Relaxed structures from a DFT study of the reaction SiH2Cl2(g) → SiHCl2* + H* (dissociative adsorption) at the two atoms of one dimer (bare Si and bare Si) on clean Si(001)-2×1, with one As atom just under the site

They can include metastable forms and reference structures, such as a clean host or a free molecule. Learned potentials proposed many of the starting structures, and made any amorphous part.

A slab (AsCl2H34Si112, net moment 1 μB), relaxed in r2SCAN+rVV10 with the first 64 atoms held:
149
Lattice="15.3748 0 0 0 15.3748 0 0 0 25" pbc="T T F"
H 1.922 0.789 6
H 5.766 0.789 6
H 9.609 0.789 6
H 13.453 0.789 6
H 1.922 3.055 6
H 5.766 3.055 6
H 9.609 3.055 6
H 13.453 3.055 6
H 1.922 4.633 6
H 5.766 4.633 6
H 9.609 4.633 6
H 13.453 4.633 6
H 1.922 6.899 6
H 5.766 6.899 6
H 9.609 6.899 6
H 13.453 6.899 6
H 1.922 8.476 6
H 5.766 8.476 6
H 9.609 8.476 6
H 13.453 8.476 6
H 1.922 10.742 6
H 5.766 10.742 6
H 9.609 10.742 6
H 13.453 10.742 6
H 1.922 12.32 6
H 5.766 12.32 6
H 9.609 12.32 6
H 13.453 12.32 6
H 1.922 14.586 6
H 5.766 14.586 6
H 9.609 14.586 6
H 13.453 14.586 6
Si 1.922 1.922 6.968
Si 5.766 1.922 6.968
Si 9.609 1.922 6.968
Si 13.453 1.922 6.968
Si 1.922 5.766 6.968
Si 5.766 5.766 6.968
Si 9.609 5.766 6.968
Si 13.453 5.766 6.968
Si 1.922 9.609 6.968
Si 5.766 9.609 6.968
Si 9.609 9.609 6.968
Si 13.453 9.609 6.968
Si 1.922 13.453 6.968
Si 5.766 13.453 6.968
Si 9.609 13.453 6.968
Si 13.453 13.453 6.968
Si 0 1.922 8.327
Si 3.844 1.922 8.327
Si 7.687 1.922 8.327
Si 11.531 1.922 8.327
Si 0 5.766 8.327
Si 3.844 5.766 8.327
Si 7.687 5.766 8.327
Si 11.531 5.766 8.327
Si 0 9.609 8.327
Si 3.844 9.609 8.327
Si 7.687 9.609 8.327
Si 11.531 9.609 8.327
Si 0 13.453 8.327
Si 3.844 13.453 8.327
Si 7.687 13.453 8.327
Si 11.531 13.453 8.327
Si 3.858 -0.001 9.69
Si 7.629 0 9.688
Si 11.547 0.001 9.69
Si 15.318 0 9.685
Si 3.888 3.842 9.677
Si 7.668 3.841 9.676
Si 11.592 3.843 9.685
Si 15.353 3.845 9.686
Si 3.853 7.687 9.681
Si 7.643 7.687 9.677
Si 11.572 7.688 9.676
Si 15.323 7.687 9.681
Si 3.892 11.533 9.683
Si 7.665 11.533 9.684
Si 11.581 11.529 9.69
Si 15.346 11.531 9.687
Si 9.626 3.82 10.941
Si 9.604 7.712 10.928
Si 1.937 11.538 10.944
Si 1.894 0 10.956
Si 1.943 3.844 10.95
Si 1.898 7.691 10.954
Si 9.62 11.538 10.954
Si 9.58 15.369 10.957
Si 13.429 -0.001 11.142
Si 5.788 3.813 11.118
Si 13.478 3.848 11.148
Si 5.75 7.706 11.118
Si 13.443 7.691 11.143
Si 5.786 11.544 11.133
Si 5.74 15.367 11.145
Si 13.469 11.524 11.152
Si 9.739 5.77 12.194
Si 1.924 1.925 12.276
Si 9.614 1.915 12.292
Si 1.932 5.766 12.271
Si 1.911 9.62 12.266
Si 9.658 9.615 12.274
Si 1.924 13.452 12.278
Si 9.613 13.454 12.292
Si 13.464 1.922 12.547
Si 5.685 5.759 12.468
Si 5.727 9.615 12.53
Si 5.75 1.915 12.553
Si 13.459 5.772 12.554
Si 13.436 9.602 12.565
Si 5.765 13.45 12.565
Si 13.457 13.453 12.55
As 7.831 5.756 13.693
Si 0.111 1.82 13.808
Si 7.775 1.776 13.802
Si 3.731 2.025 13.81
Si 11.44 2.015 13.804
Si 3.734 5.653 13.83
Si 11.427 5.776 13.81
Si 0.118 5.868 13.803
Si 0.101 9.507 13.8
Si 7.765 9.642 13.757
Si 11.405 9.6 13.83
Si 3.716 9.727 13.794
Si 3.735 13.344 13.811
Si 11.438 13.345 13.812
Si 0.106 13.556 13.804
Si 7.796 13.566 13.818
Si 8.804 3.725 14.518
Si 0.994 3.843 14.542
Si 2.861 7.697 14.527
Si 0.981 11.531 14.536
Si 2.857 15.37 14.54
Si 8.863 7.763 14.602
Si 8.755 11.584 14.563
Si 10.567 15.368 14.558
Si 10.995 3.89 15.22
Si 11.08 7.673 15.221
Si 10.966 11.492 15.231
Si 0.632 -0.001 15.254
Si 3.221 3.833 15.283
Si 0.644 7.689 15.251
Si 3.208 11.53 15.269
Si 8.336 15.371 15.271
H 5.93 5.97 16.391
H 7.881 7.454 16.412
Cl 5.405 8.738 17.025
Si 6.585 7.084 17.103
Cl 7.032 6.555 19.003

A slab (AsCl2H34Si112, net moment 1 μB), relaxed in r2SCAN+rVV10 with the first 64 atoms held:
149
Lattice="15.3748 0 0 0 15.3748 0 0 0 25" pbc="T T F"
H 1.922 0.789 6
H 5.766 0.789 6
H 9.609 0.789 6
H 13.453 0.789 6
H 1.922 3.055 6
H 5.766 3.055 6
H 9.609 3.055 6
H 13.453 3.055 6
H 1.922 4.633 6
H 5.766 4.633 6
H 9.609 4.633 6
H 13.453 4.633 6
H 1.922 6.899 6
H 5.766 6.899 6
H 9.609 6.899 6
H 13.453 6.899 6
H 1.922 8.476 6
H 5.766 8.476 6
H 9.609 8.476 6
H 13.453 8.476 6
H 1.922 10.742 6
H 5.766 10.742 6
H 9.609 10.742 6
H 13.453 10.742 6
H 1.922 12.32 6
H 5.766 12.32 6
H 9.609 12.32 6
H 13.453 12.32 6
H 1.922 14.586 6
H 5.766 14.586 6
H 9.609 14.586 6
H 13.453 14.586 6
Si 1.922 1.922 6.968
Si 5.766 1.922 6.968
Si 9.609 1.922 6.968
Si 13.453 1.922 6.968
Si 1.922 5.766 6.968
Si 5.766 5.766 6.968
Si 9.609 5.766 6.968
Si 13.453 5.766 6.968
Si 1.922 9.609 6.968
Si 5.766 9.609 6.968
Si 9.609 9.609 6.968
Si 13.453 9.609 6.968
Si 1.922 13.453 6.968
Si 5.766 13.453 6.968
Si 9.609 13.453 6.968
Si 13.453 13.453 6.968
Si 0 1.922 8.327
Si 3.844 1.922 8.327
Si 7.687 1.922 8.327
Si 11.531 1.922 8.327
Si 0 5.766 8.327
Si 3.844 5.766 8.327
Si 7.687 5.766 8.327
Si 11.531 5.766 8.327
Si 0 9.609 8.327
Si 3.844 9.609 8.327
Si 7.687 9.609 8.327
Si 11.531 9.609 8.327
Si 0 13.453 8.327
Si 3.844 13.453 8.327
Si 7.687 13.453 8.327
Si 11.531 13.453 8.327
Si 3.857 -0.001 9.689
Si 7.627 0 9.688
Si 11.545 0.001 9.69
Si 15.317 0 9.684
Si 3.887 3.843 9.679
Si 7.667 3.841 9.677
Si 11.592 3.844 9.685
Si 15.355 3.845 9.685
Si 3.854 7.687 9.682
Si 7.642 7.687 9.677
Si 11.573 7.688 9.676
Si 15.326 7.686 9.682
Si 3.891 11.533 9.684
Si 7.664 11.534 9.684
Si 11.583 11.529 9.69
Si 15.348 11.531 9.686
Si 9.625 3.823 10.941
Si 9.604 7.713 10.927
Si 1.937 11.536 10.947
Si 1.943 3.842 10.953
Si 1.9 7.688 10.957
Si 9.621 11.542 10.953
Si 1.893 15.372 10.954
Si 9.577 15.372 10.957
Si 5.788 3.816 11.121
Si 13.479 3.847 11.145
Si 5.75 7.704 11.12
Si 13.445 7.69 11.14
Si 5.786 11.543 11.134
Si 13.471 11.526 11.149
Si 5.738 15.366 11.144
Si 13.428 15.373 11.14
Si 9.734 5.774 12.197
Si 1.921 1.92 12.273
Si 9.613 1.918 12.292
Si 1.937 5.763 12.277
Si 1.914 9.617 12.267
Si 9.66 9.618 12.272
Si 1.922 13.451 12.279
Si 9.611 13.458 12.294
Si 13.463 1.921 12.544
Si 5.684 5.76 12.476
Si 13.464 5.771 12.549
Si 5.726 9.614 12.53
Si 13.459 13.454 12.549
Si 5.746 1.915 12.552
Si 13.445 9.604 12.559
Si 5.761 13.45 12.565
As 7.83 5.768 13.709
Si 0.108 1.813 13.804
Si 7.77 1.778 13.803
Si 3.726 2.016 13.805
Si 11.44 2.016 13.803
Si 3.736 5.648 13.842
Si 11.433 5.774 13.804
Si 0.118 5.868 13.802
Si 0.105 9.507 13.8
Si 7.765 9.648 13.76
Si 11.416 9.606 13.82
Si 3.716 9.721 13.796
Si 3.733 13.341 13.81
Si 11.441 13.349 13.81
Si 0.106 13.556 13.805
Si 7.792 13.569 13.82
Si 8.808 3.726 14.502
Si 0.985 3.837 14.53
Si 2.863 7.691 14.531
Si 0.98 11.531 14.535
Si 2.855 15.365 14.538
Si 8.895 7.777 14.573
Si 8.758 11.589 14.558
Si 10.566 15.37 14.56
Si 10.991 3.892 15.217
Si 11.1 7.677 15.209
Si 10.97 11.493 15.225
Si 8.334 -0.001 15.273
Si 3.204 3.82 15.275
Si 0.645 7.688 15.251
Si 3.206 11.528 15.266
Si 0.63 15.372 15.258
H 8.002 7.553 16.476
Cl 5.496 8.817 17.001
Cl 6.083 5.514 17.066
Si 6.849 7.361 17.426
H 7.291 7.467 18.824

A slab (AsCl2H34Si112, net moment 1 μB), relaxed in r2SCAN+rVV10 with the first 64 atoms held:
149
Lattice="15.3748 0 0 0 15.3748 0 0 0 25" pbc="T T F"
H 1.922 0.789 6
H 5.766 0.789 6
H 9.609 0.789 6
H 13.453 0.789 6
H 1.922 3.055 6
H 5.766 3.055 6
H 9.609 3.055 6
H 13.453 3.055 6
H 1.922 4.633 6
H 5.766 4.633 6
H 9.609 4.633 6
H 13.453 4.633 6
H 1.922 6.899 6
H 5.766 6.899 6
H 9.609 6.899 6
H 13.453 6.899 6
H 1.922 8.476 6
H 5.766 8.476 6
H 9.609 8.476 6
H 13.453 8.476 6
H 1.922 10.742 6
H 5.766 10.742 6
H 9.609 10.742 6
H 13.453 10.742 6
H 1.922 12.32 6
H 5.766 12.32 6
H 9.609 12.32 6
H 13.453 12.32 6
H 1.922 14.586 6
H 5.766 14.586 6
H 9.609 14.586 6
H 13.453 14.586 6
Si 1.922 1.922 6.968
Si 5.766 1.922 6.968
Si 9.609 1.922 6.968
Si 13.453 1.922 6.968
Si 1.922 5.766 6.968
Si 5.766 5.766 6.968
Si 9.609 5.766 6.968
Si 13.453 5.766 6.968
Si 1.922 9.609 6.968
Si 5.766 9.609 6.968
Si 9.609 9.609 6.968
Si 13.453 9.609 6.968
Si 1.922 13.453 6.968
Si 5.766 13.453 6.968
Si 9.609 13.453 6.968
Si 13.453 13.453 6.968
Si 0 1.922 8.327
Si 3.844 1.922 8.327
Si 7.687 1.922 8.327
Si 11.531 1.922 8.327
Si 0 5.766 8.327
Si 3.844 5.766 8.327
Si 7.687 5.766 8.327
Si 11.531 5.766 8.327
Si 0 9.609 8.327
Si 3.844 9.609 8.327
Si 7.687 9.609 8.327
Si 11.531 9.609 8.327
Si 0 13.453 8.327
Si 3.844 13.453 8.327
Si 7.687 13.453 8.327
Si 11.531 13.453 8.327
Si 7.633 0 9.69
Si 11.543 0.001 9.691
Si 15.31 0 9.685
Si 3.892 3.842 9.677
Si 7.672 3.843 9.679
Si 11.587 3.845 9.689
Si 15.353 3.845 9.685
Si 3.856 7.686 9.681
Si 7.63 7.687 9.675
Si 11.561 7.688 9.678
Si 15.321 7.687 9.681
Si 3.905 11.531 9.682
Si 7.673 11.532 9.685
Si 11.589 11.531 9.687
Si 15.359 11.532 9.685
Si 3.856 15.373 9.686
Si 1.944 3.84 10.947
Si 1.897 7.687 10.95
Si 9.589 7.718 10.925
Si 1.952 11.533 10.943
Si 1.889 15.372 10.947
Si 9.582 -0.001 10.967
Si 9.626 3.833 10.958
Si 9.634 11.541 10.952
Si 13.422 0.002 11.146
Si 5.789 3.812 11.118
Si 13.477 3.845 11.145
Si 5.742 7.706 11.126
Si 13.436 7.693 11.136
Si 5.795 11.533 11.135
Si 13.482 11.536 11.14
Si 5.736 15.361 11.138
Si 9.664 5.793 12.214
Si 1.917 1.92 12.272
Si 9.606 1.922 12.302
Si 1.929 5.762 12.27
Si 1.931 9.612 12.268
Si 9.61 9.619 12.264
Si 1.924 13.451 12.274
Si 9.617 13.451 12.292
Si 5.743 1.906 12.542
Si 5.707 5.751 12.477
Si 13.464 5.776 12.543
Si 5.772 9.615 12.545
Si 13.465 9.611 12.543
Si 13.449 1.925 12.555
Si 5.768 13.443 12.554
Si 13.452 13.455 12.554
As 7.802 5.822 13.736
Si 0.103 1.82 13.805
Si 7.756 1.76 13.8
Si 3.727 2.023 13.804
Si 11.425 2.024 13.815
Si 3.741 5.647 13.817
Si 11.421 5.693 13.786
Si 0.115 5.873 13.81
Si 0.118 9.509 13.797
Si 7.799 9.483 13.785
Si 3.749 9.728 13.796
Si 11.426 9.727 13.769
Si 3.74 13.345 13.805
Si 11.433 13.35 13.816
Si 7.796 13.525 13.808
Si 0.105 13.559 13.802
Si 8.71 3.748 14.477
Si 0.991 3.842 14.542
Si 2.887 7.696 14.518
Si 0.993 11.537 14.535
Si 8.687 11.499 14.528
Si 2.854 15.369 14.538
Si 10.587 7.721 14.605
Si 10.56 15.371 14.556
Si 10.899 3.877 15.248
Si 0.672 7.694 15.246
Si 0.628 0 15.255
Si 3.218 3.833 15.276
Si 8.286 7.69 15.313
Si 3.218 11.533 15.265
Si 10.91 11.515 15.254
Si 8.327 15.343 15.261
H 11.187 7.738 16.396
H 13.382 8.832 16.362
Si 12.489 7.983 17.163
Cl 13.285 6.145 17.458
Cl 11.964 8.868 18.901

A slab (AsCl2H34Si112, net moment 1 μB), relaxed in r2SCAN+rVV10 with the first 64 atoms held:
149
Lattice="15.3748 0 0 0 15.3748 0 0 0 25" pbc="T T F"
H 1.922 0.789 6
H 5.766 0.789 6
H 9.609 0.789 6
H 13.453 0.789 6
H 1.922 3.055 6
H 5.766 3.055 6
H 9.609 3.055 6
H 13.453 3.055 6
H 1.922 4.633 6
H 5.766 4.633 6
H 9.609 4.633 6
H 13.453 4.633 6
H 1.922 6.899 6
H 5.766 6.899 6
H 9.609 6.899 6
H 13.453 6.899 6
H 1.922 8.476 6
H 5.766 8.476 6
H 9.609 8.476 6
H 13.453 8.476 6
H 1.922 10.742 6
H 5.766 10.742 6
H 9.609 10.742 6
H 13.453 10.742 6
H 1.922 12.32 6
H 5.766 12.32 6
H 9.609 12.32 6
H 13.453 12.32 6
H 1.922 14.586 6
H 5.766 14.586 6
H 9.609 14.586 6
H 13.453 14.586 6
Si 1.922 1.922 6.968
Si 5.766 1.922 6.968
Si 9.609 1.922 6.968
Si 13.453 1.922 6.968
Si 1.922 5.766 6.968
Si 5.766 5.766 6.968
Si 9.609 5.766 6.968
Si 13.453 5.766 6.968
Si 1.922 9.609 6.968
Si 5.766 9.609 6.968
Si 9.609 9.609 6.968
Si 13.453 9.609 6.968
Si 1.922 13.453 6.968
Si 5.766 13.453 6.968
Si 9.609 13.453 6.968
Si 13.453 13.453 6.968
Si 0 1.922 8.327
Si 3.844 1.922 8.327
Si 7.687 1.922 8.327
Si 11.531 1.922 8.327
Si 0 5.766 8.327
Si 3.844 5.766 8.327
Si 7.687 5.766 8.327
Si 11.531 5.766 8.327
Si 0 9.609 8.327
Si 3.844 9.609 8.327
Si 7.687 9.609 8.327
Si 11.531 9.609 8.327
Si 0 13.453 8.327
Si 3.844 13.453 8.327
Si 7.687 13.453 8.327
Si 11.531 13.453 8.327
Si 7.629 0 9.691
Si 11.551 0.005 9.69
Si 15.33 0.002 9.686
Si 3.877 3.841 9.677
Si 7.664 3.842 9.68
Si 11.595 3.843 9.685
Si 15.356 3.843 9.686
Si 3.857 7.688 9.681
Si 7.636 7.689 9.675
Si 11.583 7.686 9.669
Si 15.338 7.685 9.682
Si 3.887 11.532 9.685
Si 7.653 11.531 9.685
Si 11.578 11.53 9.689
Si 15.357 11.531 9.685
Si 3.862 15.373 9.691
Si 9.63 3.828 10.941
Si 9.612 7.716 10.904
Si 9.615 11.535 10.949
Si 9.585 0.007 10.958
Si 1.937 3.838 10.963
Si 1.908 7.687 10.963
Si 1.937 11.533 10.958
Si 1.902 15.373 10.963
Si 13.436 0.01 11.135
Si 5.776 3.812 11.115
Si 13.479 3.842 11.147
Si 5.748 7.717 11.125
Si 13.451 7.682 11.133
Si 5.773 11.54 11.139
Si 13.471 11.531 11.134
Si 5.742 15.359 11.152
Si 9.714 5.788 12.181
Si 1.916 1.919 12.285
Si 9.603 1.93 12.312
Si 1.93 5.761 12.276
Si 1.92 9.612 12.276
Si 9.591 9.605 12.259
Si 1.923 13.451 12.283
Si 9.552 13.456 12.28
Si 5.661 5.759 12.459
Si 13.477 5.765 12.548
Si 13.486 9.608 12.532
Si 13.489 13.457 12.528
Si 5.725 1.914 12.55
Si 13.465 1.923 12.56
Si 5.742 9.621 12.551
Si 5.765 13.444 12.577
As 7.809 5.755 13.647
Si 0.112 1.819 13.816
Si 7.74 1.774 13.816
Si 3.716 2.024 13.818
Si 11.438 2.038 13.827
Si 3.723 5.654 13.834
Si 11.425 5.703 13.779
Si 0.125 5.864 13.809
Si 0.118 9.5 13.809
Si 11.439 9.571 13.751
Si 3.724 9.718 13.804
Si 7.793 9.669 13.762
Si 3.731 13.347 13.811
Si 7.8 13.438 13.835
Si 11.453 13.473 13.764
Si 0.116 13.561 13.812
Si 0.989 3.84 14.544
Si 2.86 7.694 14.525
Si 0.979 11.53 14.527
Si 10.435 11.527 14.532
Si 2.86 15.369 14.542
Si 10.464 0.049 14.551
Si 8.749 3.732 14.553
Si 8.419 7.708 14.927
Si 10.819 7.65 14.967
Si 8.238 11.518 15.202
Si 8.257 15.323 15.235
Si 0.636 0 15.268
Si 3.214 3.835 15.29
Si 10.957 3.888 15.255
Si 0.64 7.682 15.267
Si 3.198 11.53 15.261
H 11.287 7.663 16.383
Cl 5.476 8.051 16.94
Si 7.397 7.32 16.997
Cl 7.317 5.285 17.335
H 8.067 7.922 18.167

A slab (AsCl2H34Si112, net moment 1 μB), relaxed in r2SCAN+rVV10 with the first 64 atoms held:
149
Lattice="15.3748 0 0 0 15.3748 0 0 0 25" pbc="T T F"
H 1.922 0.789 6
H 5.766 0.789 6
H 9.609 0.789 6
H 13.453 0.789 6
H 1.922 3.055 6
H 5.766 3.055 6
H 9.609 3.055 6
H 13.453 3.055 6
H 1.922 4.633 6
H 5.766 4.633 6
H 9.609 4.633 6
H 13.453 4.633 6
H 1.922 6.899 6
H 5.766 6.899 6
H 9.609 6.899 6
H 13.453 6.899 6
H 1.922 8.476 6
H 5.766 8.476 6
H 9.609 8.476 6
H 13.453 8.476 6
H 1.922 10.742 6
H 5.766 10.742 6
H 9.609 10.742 6
H 13.453 10.742 6
H 1.922 12.32 6
H 5.766 12.32 6
H 9.609 12.32 6
H 13.453 12.32 6
H 1.922 14.586 6
H 5.766 14.586 6
H 9.609 14.586 6
H 13.453 14.586 6
Si 1.922 1.922 6.968
Si 5.766 1.922 6.968
Si 9.609 1.922 6.968
Si 13.453 1.922 6.968
Si 1.922 5.766 6.968
Si 5.766 5.766 6.968
Si 9.609 5.766 6.968
Si 13.453 5.766 6.968
Si 1.922 9.609 6.968
Si 5.766 9.609 6.968
Si 9.609 9.609 6.968
Si 13.453 9.609 6.968
Si 1.922 13.453 6.968
Si 5.766 13.453 6.968
Si 9.609 13.453 6.968
Si 13.453 13.453 6.968
Si 0 1.922 8.327
Si 3.844 1.922 8.327
Si 7.687 1.922 8.327
Si 11.531 1.922 8.327
Si 0 5.766 8.327
Si 3.844 5.766 8.327
Si 7.687 5.766 8.327
Si 11.531 5.766 8.327
Si 0 9.609 8.327
Si 3.844 9.609 8.327
Si 7.687 9.609 8.327
Si 11.531 9.609 8.327
Si 0 13.453 8.327
Si 3.844 13.453 8.327
Si 7.687 13.453 8.327
Si 11.531 13.453 8.327
Si 3.869 0.001 9.692
Si 7.64 0.002 9.693
Si 11.546 0.001 9.688
Si 15.316 0.002 9.68
Si 3.896 3.842 9.676
Si 7.67 3.843 9.679
Si 11.589 3.845 9.687
Si 15.35 3.843 9.685
Si 3.856 7.687 9.681
Si 7.64 7.688 9.678
Si 11.563 7.686 9.677
Si 15.317 7.686 9.678
Si 3.902 11.533 9.68
Si 7.668 11.531 9.686
Si 11.577 11.529 9.691
Si 15.352 11.531 9.687
Si 1.894 -0.001 10.941
Si 1.945 3.835 10.938
Si 9.627 3.821 10.948
Si 1.893 7.685 10.943
Si 9.599 7.696 10.934
Si 1.948 11.532 10.939
Si 9.592 0.009 10.966
Si 9.622 11.529 10.963
Si 13.43 0.011 11.134
Si 5.787 3.817 11.123
Si 13.476 3.841 11.148
Si 5.747 7.709 11.122
Si 13.436 7.679 11.137
Si 5.786 11.546 11.137
Si 13.47 11.531 11.143
Si 5.749 0.006 11.152
Si 9.7 5.763 12.214
Si 1.92 1.919 12.273
Si 9.599 1.922 12.307
Si 1.924 5.756 12.26
Si 1.92 9.61 12.266
Si 9.616 9.602 12.269
Si 1.925 13.452 12.268
Si 9.585 13.453 12.281
Si 5.7 5.763 12.478
Si 5.742 9.62 12.537
Si 13.463 9.601 12.543
Si 13.467 13.464 12.537
Si 5.774 1.926 12.573
Si 13.437 1.92 12.561
Si 13.442 5.763 12.554
Si 5.772 13.459 12.563
As 7.821 5.714 13.699
Si 7.784 9.6 13.747
Si 0.099 1.815 13.803
Si 7.806 1.878 13.817
Si 3.736 2.038 13.807
Si 11.418 2.077 13.834
Si 3.727 5.656 13.812
Si 11.407 5.666 13.81
Si 0.107 5.867 13.798
Si 0.11 9.497 13.804
Si 11.425 9.589 13.775
Si 3.729 9.727 13.804
Si 3.738 13.35 13.802
Si 7.803 13.546 13.813
Si 11.437 13.452 13.775
Si 0.11 13.563 13.803
Si 2.855 0.006 14.539
Si 10.504 0.067 14.548
Si 0.991 3.84 14.54
Si 2.854 7.697 14.535
Si 0.99 11.531 14.536
Si 8.441 7.677 14.936
Si 8.431 11.547 14.873
Si 10.743 11.525 14.898
Si 8.575 3.795 14.97
Si 10.844 7.642 14.964
Si 8.289 0.021 15.216
Si 0.631 0.002 15.26
Si 3.216 3.845 15.278
Si 10.958 3.883 15.322
Si 0.631 7.68 15.263
Si 3.213 11.539 15.267
H 11.29 7.649 16.388
Cl 5.467 7.189 16.89
Si 7.507 7.455 17.058
H 8.013 6.321 17.86
Cl 7.879 9.186 18.091

A slab (AsCl2H34Si112, net moment 1 μB), relaxed in r2SCAN+rVV10 with the first 64 atoms held:
149
Lattice="15.3748 0 0 0 15.3748 0 0 0 25" pbc="T T F"
H 1.922 0.789 6
H 5.766 0.789 6
H 9.609 0.789 6
H 13.453 0.789 6
H 1.922 3.055 6
H 5.766 3.055 6
H 9.609 3.055 6
H 13.453 3.055 6
H 1.922 4.633 6
H 5.766 4.633 6
H 9.609 4.633 6
H 13.453 4.633 6
H 1.922 6.899 6
H 5.766 6.899 6
H 9.609 6.899 6
H 13.453 6.899 6
H 1.922 8.476 6
H 5.766 8.476 6
H 9.609 8.476 6
H 13.453 8.476 6
H 1.922 10.742 6
H 5.766 10.742 6
H 9.609 10.742 6
H 13.453 10.742 6
H 1.922 12.32 6
H 5.766 12.32 6
H 9.609 12.32 6
H 13.453 12.32 6
H 1.922 14.586 6
H 5.766 14.586 6
H 9.609 14.586 6
H 13.453 14.586 6
Si 1.922 1.922 6.968
Si 5.766 1.922 6.968
Si 9.609 1.922 6.968
Si 13.453 1.922 6.968
Si 1.922 5.766 6.968
Si 5.766 5.766 6.968
Si 9.609 5.766 6.968
Si 13.453 5.766 6.968
Si 1.922 9.609 6.968
Si 5.766 9.609 6.968
Si 9.609 9.609 6.968
Si 13.453 9.609 6.968
Si 1.922 13.453 6.968
Si 5.766 13.453 6.968
Si 9.609 13.453 6.968
Si 13.453 13.453 6.968
Si 0 1.922 8.327
Si 3.844 1.922 8.327
Si 7.687 1.922 8.327
Si 11.531 1.922 8.327
Si 0 5.766 8.327
Si 3.844 5.766 8.327
Si 7.687 5.766 8.327
Si 11.531 5.766 8.327
Si 0 9.609 8.327
Si 3.844 9.609 8.327
Si 7.687 9.609 8.327
Si 11.531 9.609 8.327
Si 0 13.453 8.327
Si 3.844 13.453 8.327
Si 7.687 13.453 8.327
Si 11.531 13.453 8.327
Si 3.858 0 9.69
Si 7.631 0.001 9.692
Si 11.543 0.002 9.694
Si 15.315 0 9.685
Si 3.888 3.842 9.677
Si 7.669 3.843 9.678
Si 11.592 3.844 9.685
Si 15.357 3.844 9.682
Si 3.851 7.686 9.68
Si 7.634 7.687 9.672
Si 11.573 7.688 9.672
Si 15.323 7.687 9.681
Si 3.895 11.532 9.682
Si 7.67 11.532 9.688
Si 11.584 11.53 9.691
Si 15.352 11.532 9.685
Si 1.943 3.839 10.95
Si 9.627 3.829 10.946
Si 9.599 7.717 10.91
Si 1.942 11.535 10.945
Si 1.892 -0.001 10.953
Si 9.578 0 10.971
Si 1.897 7.689 10.954
Si 9.628 11.537 10.962
Si 5.786 3.812 11.118
Si 13.482 3.841 11.14
Si 5.743 7.708 11.118
Si 13.442 7.694 11.14
Si 5.786 11.542 11.133
Si 13.476 11.531 11.146
Si 5.738 15.367 11.146
Si 13.426 15.372 11.145
Si 9.713 5.789 12.184
Si 1.919 1.921 12.277
Si 9.615 1.928 12.304
Si 1.93 5.761 12.269
Si 1.916 9.616 12.268
Si 9.641 9.606 12.26
Si 1.924 13.451 12.276
Si 9.614 13.453 12.301
Si 13.462 1.922 12.549
Si 5.678 5.758 12.468
Si 13.472 5.767 12.537
Si 5.732 9.616 12.533
Si 5.746 1.915 12.555
Si 13.453 9.611 12.554
Si 5.762 13.448 12.562
Si 13.457 13.452 12.555
As 7.823 5.753 13.671
Si 7.782 9.582 13.73
Si 0.107 1.818 13.812
Si 7.768 1.773 13.813
Si 3.725 2.027 13.811
Si 11.44 2.015 13.809
Si 3.728 5.651 13.831
Si 11.432 5.704 13.774
Si 0.118 5.866 13.806
Si 0.108 9.508 13.801
Si 3.721 9.723 13.799
Si 11.412 9.668 13.793
Si 3.735 13.343 13.808
Si 11.437 13.35 13.817
Si 7.79 13.548 13.818
Si 0.11 13.558 13.804
Si 8.787 3.725 14.523
Si 0.994 3.84 14.542
Si 2.856 7.693 14.529
Si 0.99 11.533 14.537
Si 2.857 15.37 14.538
Si 8.719 11.55 14.56
Si 10.573 15.37 14.568
Si 8.492 7.695 14.944
Si 10.893 7.676 14.947
Si 10.987 3.878 15.246
Si 10.937 11.503 15.24
Si 3.219 3.834 15.288
Si 0.636 7.689 15.257
Si 3.215 11.53 15.271
Si 0.634 15.372 15.261
Si 8.34 15.358 15.268
H 11.337 7.645 16.372
Cl 5.508 8.11 16.889
Si 7.43 7.377 17.004
Cl 7.346 5.363 17.417
H 8.078 8.038 18.155
